Relaxed crystal structures

Ti3SnN2 (P63/mmc), relaxed in r2SCAN:
{"group": "P6_3/mmc", "cell": {"a": 3.064, "c": 18.628}, "sites": [["Ti", "2a", 0, 0, 0], ["Ti", "4f", "1/3", "2/3", 0.1253], ["Sn", "2b", 0, 0, 0.25], ["N", "4f", "1/3", "2/3", 0.5658]]}

Hf2Ti2N3 (C2/m), relaxed in r2SCAN:
{"group": "C2/m", "cell": {"a": 10.553, "b": 3.137, "c": 5.27, "beta": 105.55}, "sites": [["Hf", "4i", 0.3841, 0, 0.1541], ["Ti", "4i", 0.1428, 0, 0.3559], ["N", "2a", 0, 0, 0], ["N", "4i", 0.2477, 0, 0.7531]]}

ScTi3N4 (Cmmm), relaxed in r2SCAN:
{"group": "Cmmm", "cell": {"a": 6.077, "b": 8.579, "c": 3.031}, "sites": [["Sc", "2a", 0, 0, 0], ["Ti", "2b", 0.5, 0, 0], ["Ti", "4f", 0.25, 0.25, 0.5], ["N", "4h", 0.2587, 0, 0.5], ["N", "4i", 0, 0.2541, 0]]}

ScTi3N4 (R-3m), relaxed in r2SCAN:
{"group": "R-3m", "cell": {"a": 3.034, "c": 29.743}, "sites": [["Sc", "3a", 0, 0, 0], ["Ti", "3b", 0, 0, 0.5], ["Ti", "6c", 0, 0, 0.2478], ["N", "6c", 0, 0, 0.126], ["N", "6c", 0, 0, 0.3783]]}

HfTi3N4 (R-3m), relaxed in r2SCAN:
{"group": "R-3m", "cell": {"a": 3.056, "c": 29.794}, "sites": [["Hf", "3a", 0, 0, 0], ["Ti", "3b", 0, 0, 0.5], ["Ti", "6c", 0, 0, 0.2472], ["N", "6c", 0, 0, 0.1262], ["N", "6c", 0, 0, 0.378]]}

Ti8N (P-3m1), relaxed in r2SCAN:
{"group": "P-3m1", "cell": {"a": 5.893, "c": 4.744}, "sites": [["Ti", "6i", 0.835, 0.165, 0.2517], ["Ti", "2d", "1/3", "2/3", 0.273], ["N", "1a", 0, 0, 0]]}

Ti (P63/mmc), relaxed in r2SCAN:
{"group": "P6_3/mmc", "cell": {"a": 2.936, "c": 4.638}, "sites": [["Ti", "2c", "1/3", "2/3", 0.25]]}

Ti4GeN2 (Cmcm), relaxed in r2SCAN:
{"group": "Cmcm", "cell": {"a": 3.183, "b": 10.197, "c": 10.617}, "sites": [["Ti", "4a", 0, 0, 0], ["Ti", "4c", 0, 0.4168, 0.25], ["Ti", "8f", 0, 0.2594, 0.6042], ["Ge", "4c", 0, 0.109, 0.25], ["N", "8f", 0, 0.3658, 0.0612]]}

Ti4GaN2 (Cmcm), relaxed in r2SCAN:
{"group": "Cmcm", "cell": {"a": 3.114, "b": 10.336, "c": 10.742}, "sites": [["Ti", "4a", 0, 0, 0], ["Ti", "4c", 0, 0.4131, 0.25], ["Ti", "8f", 0, 0.2585, 0.6031], ["Ga", "4c", 0, 0.109, 0.25], ["N", "8f", 0, 0.366, 0.0604]]}
